Relaxed structures from a DFT study of B on C's site next to interstitial H in C (Fd-3m)

They can include metastable forms, forms that only their symmetry keeps from distorting, and reference structures, such as a clean host or a free molecule. Many lattices were held, and may come from another functional. Learned potentials proposed many of the starting structures, and made any amorphous part.

A supercell with the defect (1 B, 95 C and 1 H atoms), relaxed in r2SCAN:
97
Lattice="-7.1196 3.5598 3.5598 -7.1196 -5.3397 1.7799 0 1.7799 8.8994" pbc="T T T"
C -4.003 -2.226 1.335
C -2.204 -0.468 1.334
C -4.896 -3.115 2.225
C -3.116 -1.342 2.229
C -1.336 0.443 2.224
C -4.932 0.409 2.263
C -7.564 -4.006 3.112
C -5.785 -2.225 3.112
C -4.01 -0.459 3.129
C -7.562 -0.444 3.116
C -5.791 1.325 3.13
C -2.207 1.342 3.133
C -10.2 -3.081 4.047
C -6.679 -3.113 4
C -8.452 -1.328 4.003
C -4.895 -1.34 4.01
C -6.679 0.444 4.015
C -3.115 0.445 4.01
C -8.443 2.211 4.007
C -4.895 2.224 4.009
C -11.112 -2.215 4.911
C -7.562 -2.222 4.895
C -4.005 -2.218 4.888
C -9.342 -0.443 4.897
C -5.782 -0.446 4.897
C -2.223 -0.444 4.896
C -7.56 1.327 4.898
C -4.002 1.335 4.897
C -5.783 3.114 4.894
C -8.448 -3.113 5.796
C -13.794 -1.337 5.784
C -10.237 -1.326 5.796
C -6.677 -1.332 5.786
C -3.117 -1.335 5.783
C -8.457 0.445 5.789
C -4.895 0.444 5.786
C -1.336 0.445 5.786
C -6.677 2.223 5.784
C -3.116 2.225 5.786
C -7.563 -4.001 6.676
C -9.341 -2.222 6.678
C -5.784 -2.219 6.671
C -11.122 -0.44 6.678
C -7.564 -0.444 6.676
C -4.002 -0.448 6.672
C -9.344 1.332 6.676
C -5.783 1.334 6.674
C -2.222 1.334 6.674
C -7.572 3.115 6.665
C -6.699 4.008 7.543
C -6.676 -3.11 7.565
C -12.018 -1.333 7.562
C -8.455 -1.334 7.567
C -4.896 -1.334 7.565
C -10.238 0.447 7.566
C -6.677 0.445 7.566
C -3.117 0.438 7.559
C -8.459 2.225 7.564
C -4.9 2.226 7.559
C -12.909 -0.44 8.443
C -5.825 3.128 8.417
C -11.125 -2.223 8.45
C -7.56 -2.224 8.452
C -9.342 -0.444 8.454
C -5.783 -0.445 8.455
C -7.566 1.335 8.454
C -3.996 1.321 8.45
H -4.162 3.308 9.248
C -8.449 -3.116 9.339
C -10.238 -1.332 9.338
C -6.676 -1.336 9.345
C -8.458 0.444 9.346
C -4.897 0.443 9.346
C -12.02 0.467 9.323
C -6.682 2.228 9.344
C -3.068 2.171 9.331
C -9.331 -2.235 10.23
C -5.782 -2.226 10.234
C -11.137 -0.402 10.195
C -7.567 -0.449 10.235
C -9.343 1.335 10.233
C -5.791 1.328 10.238
C -7.564 3.115 10.235
B -3.92 3.028 10.383
C -12.097 -1.255 11.029
C -8.458 -1.338 11.125
C -10.24 0.449 11.124
C -6.684 0.44 11.121
C -8.456 2.223 11.125
C -6.673 3.997 11.129
C -12.903 -0.442 12.024
C -9.338 -0.439 12.019
C -11.122 1.336 12.015
C -9.341 3.111 12.014
C -7.558 4.891 12.013
C -12.008 0.444 12.91
C -10.235 2.224 12.906

A supercell with the defect (1 B, 95 C and 1 H atoms), relaxed in HSE06:
97
Lattice="-7.1196 3.5598 3.5598 -7.1196 -5.3397 1.7799 0 1.7799 8.8994" pbc="T T T"
C -4.004 -2.226 1.336
C -2.204 -0.468 1.334
C -4.896 -3.115 2.226
C -3.116 -1.341 2.228
C -1.337 0.443 2.224
C -4.934 0.408 2.264
C -7.565 -4.006 3.113
C -5.785 -2.225 3.112
C -4.01 -0.458 3.129
C -7.562 -0.444 3.117
C -5.792 1.325 3.131
C -2.208 1.342 3.132
C -10.199 -3.079 4.048
C -6.679 -3.113 4
C -8.452 -1.328 4.003
C -4.895 -1.34 4.01
C -6.679 0.443 4.015
C -3.115 0.445 4.01
C -8.443 2.211 4.007
C -4.895 2.224 4.009
C -11.112 -2.214 4.912
C -7.562 -2.222 4.895
C -4.005 -2.218 4.889
C -9.343 -0.443 4.897
C -5.783 -0.446 4.897
C -2.224 -0.444 4.896
C -7.56 1.327 4.899
C -4.003 1.335 4.897
C -5.783 3.114 4.895
C -8.448 -3.113 5.796
C -13.794 -1.337 5.785
C -10.236 -1.326 5.796
C -6.677 -1.332 5.786
C -3.117 -1.335 5.783
C -8.457 0.445 5.789
C -4.895 0.444 5.786
C -1.336 0.445 5.786
C -6.677 2.223 5.784
C -3.115 2.225 5.786
C -7.563 -4.001 6.677
C -9.342 -2.222 6.679
C -5.784 -2.219 6.672
C -11.123 -0.44 6.678
C -7.564 -0.444 6.676
C -4.002 -0.448 6.672
C -9.345 1.333 6.676
C -5.784 1.333 6.674
C -2.223 1.334 6.674
C -7.572 3.115 6.665
C -6.698 4.009 7.543
C -6.675 -3.111 7.566
C -12.018 -1.333 7.562
C -8.455 -1.334 7.567
C -4.896 -1.334 7.565
C -10.237 0.447 7.567
C -6.677 0.445 7.566
C -3.117 0.437 7.559
C -8.459 2.225 7.564
C -4.9 2.226 7.559
C -12.909 -0.44 8.444
C -5.825 3.127 8.417
C -11.125 -2.223 8.45
C -7.559 -2.224 8.452
C -9.342 -0.444 8.454
C -5.783 -0.445 8.455
C -7.566 1.335 8.454
C -3.997 1.32 8.45
H -4.153 3.303 9.235
C -8.448 -3.116 9.339
C -10.238 -1.332 9.338
C -6.675 -1.336 9.345
C -8.458 0.444 9.346
C -4.897 0.443 9.346
C -12.02 0.467 9.323
C -6.682 2.227 9.344
C -3.066 2.17 9.33
C -9.331 -2.235 10.229
C -5.782 -2.226 10.234
C -11.137 -0.402 10.195
C -7.567 -0.449 10.235
C -9.344 1.336 10.233
C -5.792 1.328 10.238
C -7.564 3.115 10.235
B -3.926 3.034 10.378
C -12.095 -1.257 11.031
C -8.458 -1.338 11.125
C -10.24 0.449 11.124
C -6.684 0.439 11.121
C -8.456 2.223 11.125
C -6.673 3.997 11.129
C -12.903 -0.442 12.025
C -9.338 -0.439 12.019
C -11.123 1.336 12.015
C -9.341 3.111 12.014
C -7.559 4.891 12.014
C -12.007 0.444 12.91
C -10.235 2.225 12.906

A supercell with the defect (1 B, 95 C and 1 H atoms), relaxed in PBEsol:
97
Lattice="-7.1196 3.5598 3.5598 -7.1196 -5.3397 1.7799 0 1.7799 8.8994" pbc="T T T"
C -4.004 -2.225 1.336
C -2.21 -0.461 1.337
C -6.676 -4.895 2.226
C -4.897 -3.114 2.227
C -3.119 -1.338 2.229
C -1.339 0.446 2.225
C -4.936 0.409 2.262
C -7.565 -4.005 3.114
C -5.786 -2.225 3.114
C -4.012 -0.456 3.127
C -7.562 -0.443 3.117
C -5.793 1.326 3.131
C -2.211 1.344 3.13
C -10.2 -3.077 4.045
C -6.68 -3.113 4.002
C -8.452 -1.327 4.004
C -4.896 -1.339 4.011
C -6.681 0.445 4.015
C -3.117 0.446 4.008
C -8.448 2.215 4.008
C -4.896 2.225 4.009
C -11.112 -2.213 4.912
C -7.562 -2.222 4.896
C -4.005 -2.22 4.891
C -9.343 -0.442 4.898
C -5.784 -0.446 4.898
C -2.224 -0.444 4.895
C -7.563 1.329 4.9
C -4.003 1.335 4.896
C -5.784 3.115 4.895
C -8.449 -3.112 5.796
C -10.237 -1.325 5.797
C -6.678 -1.332 5.787
C -3.117 -1.335 5.783
C -8.458 0.446 5.789
C -4.896 0.444 5.786
C -1.337 0.445 5.785
C -6.678 2.225 5.785
C -3.116 2.225 5.786
C -7.562 -4.001 6.678
C -9.342 -2.221 6.679
C -5.784 -2.22 6.673
C -11.123 -0.439 6.679
C -7.564 -0.443 6.676
C -4.002 -0.448 6.671
C -9.346 1.334 6.677
C -5.785 1.334 6.673
C -2.222 1.334 6.673
C -7.572 3.116 6.667
C -6.695 4.008 7.548
C -6.675 -3.111 7.566
C -12.019 -1.332 7.564
C -8.455 -1.333 7.567
C -4.897 -1.334 7.565
C -10.238 0.448 7.567
C -6.677 0.446 7.567
C -3.117 0.436 7.557
C -8.46 2.226 7.564
C -4.9 2.224 7.559
C -12.908 -0.441 8.447
C -3.997 1.317 8.446
C -5.819 3.124 8.426
C -11.125 -2.223 8.45
C -7.559 -2.224 8.452
C -9.342 -0.443 8.453
C -5.784 -0.445 8.455
C -7.566 1.336 8.454
H -4.088 3.242 9.182
C -8.447 -3.116 9.337
C -10.236 -1.331 9.337
C -6.676 -1.336 9.346
C -8.458 0.444 9.346
C -4.898 0.443 9.346
C -12.02 0.463 9.328
C -6.682 2.226 9.345
C -3.07 2.173 9.321
C -9.327 -2.234 10.225
C -5.782 -2.225 10.236
C -11.134 -0.408 10.204
C -7.567 -0.449 10.235
C -9.344 1.336 10.234
C -5.793 1.327 10.239
C -7.564 3.115 10.235
B -3.961 3.068 10.361
C -12.08 -1.273 11.057
C -8.458 -1.337 11.125
C -10.238 0.449 11.125
C -6.685 0.439 11.122
C -8.456 2.224 11.126
C -6.675 3.999 11.13
C -12.904 -0.441 12.026
C -9.337 -0.437 12.02
C -11.123 1.337 12.016
C -9.342 3.112 12.014
C -7.56 4.892 12.015
C -12.009 0.445 12.911
C -10.236 2.225 12.906

A supercell with the defect (1 B, 95 C and 1 H atoms), relaxed in RPBE:
97
Lattice="-7.1196 3.5598 3.5598 -7.1196 -5.3397 1.7799 0 1.7799 8.8994" pbc="T T T"
C -4.004 -2.226 1.336
C -2.208 -0.464 1.336
C -6.676 -4.896 2.225
C -4.897 -3.114 2.226
C -3.118 -1.339 2.229
C -1.338 0.444 2.225
C -4.935 0.41 2.261
C -7.565 -4.005 3.113
C -5.785 -2.225 3.113
C -4.011 -0.457 3.128
C -7.562 -0.443 3.117
C -5.792 1.326 3.13
C -2.21 1.343 3.131
C -10.201 -3.078 4.045
C -6.68 -3.113 4.001
C -8.452 -1.328 4.004
C -4.896 -1.339 4.01
C -6.68 0.444 4.015
C -3.116 0.446 4.009
C -8.446 2.213 4.008
C -4.895 2.224 4.009
C -11.112 -2.214 4.911
C -7.562 -2.222 4.895
C -4.005 -2.219 4.89
C -9.343 -0.443 4.898
C -5.783 -0.446 4.897
C -2.224 -0.444 4.895
C -7.562 1.328 4.899
C -4.003 1.335 4.896
C -5.783 3.114 4.895
C -8.449 -3.112 5.796
C -10.237 -1.326 5.796
C -6.678 -1.332 5.787
C -3.117 -1.335 5.783
C -8.458 0.445 5.789
C -4.896 0.444 5.786
C -1.336 0.445 5.786
C -6.678 2.224 5.785
C -3.116 2.225 5.786
C -7.563 -4.002 6.677
C -9.342 -2.221 6.679
C -5.784 -2.22 6.672
C -11.123 -0.44 6.679
C -7.564 -0.444 6.676
C -4.002 -0.448 6.672
C -9.345 1.334 6.677
C -5.784 1.333 6.673
C -2.222 1.334 6.673
C -7.572 3.116 6.666
C -6.696 4.008 7.546
C -6.675 -3.111 7.566
C -12.018 -1.333 7.563
C -8.455 -1.334 7.567
C -4.896 -1.334 7.565
C -10.238 0.447 7.567
C -6.677 0.445 7.567
C -3.117 0.437 7.558
C -8.46 2.225 7.564
C -4.9 2.225 7.559
C -12.908 -0.44 8.445
C -3.997 1.319 8.448
C -5.822 3.125 8.422
C -11.125 -2.223 8.45
C -7.559 -2.224 8.452
C -9.342 -0.443 8.453
C -5.783 -0.445 8.455
C -7.566 1.335 8.454
H -4.12 3.274 9.208
C -8.448 -3.116 9.338
C -10.237 -1.332 9.338
C -6.676 -1.336 9.345
C -8.458 0.444 9.346
C -4.898 0.443 9.346
C -12.02 0.465 9.326
C -6.682 2.226 9.344
C -3.069 2.173 9.326
C -9.329 -2.234 10.227
C -5.782 -2.226 10.235
C -11.134 -0.405 10.2
C -7.567 -0.449 10.235
C -9.343 1.336 10.234
C -5.793 1.327 10.238
C -7.564 3.115 10.235
B -3.944 3.052 10.369
C -12.086 -1.267 11.046
C -8.458 -1.337 11.125
C -10.239 0.449 11.125
C -6.684 0.439 11.122
C -8.456 2.224 11.126
C -6.674 3.998 11.13
C -12.903 -0.442 12.026
C -9.338 -0.438 12.019
C -11.123 1.336 12.015
C -9.341 3.111 12.014
C -7.559 4.892 12.014
C -12.008 0.445 12.911
C -10.236 2.225 12.906
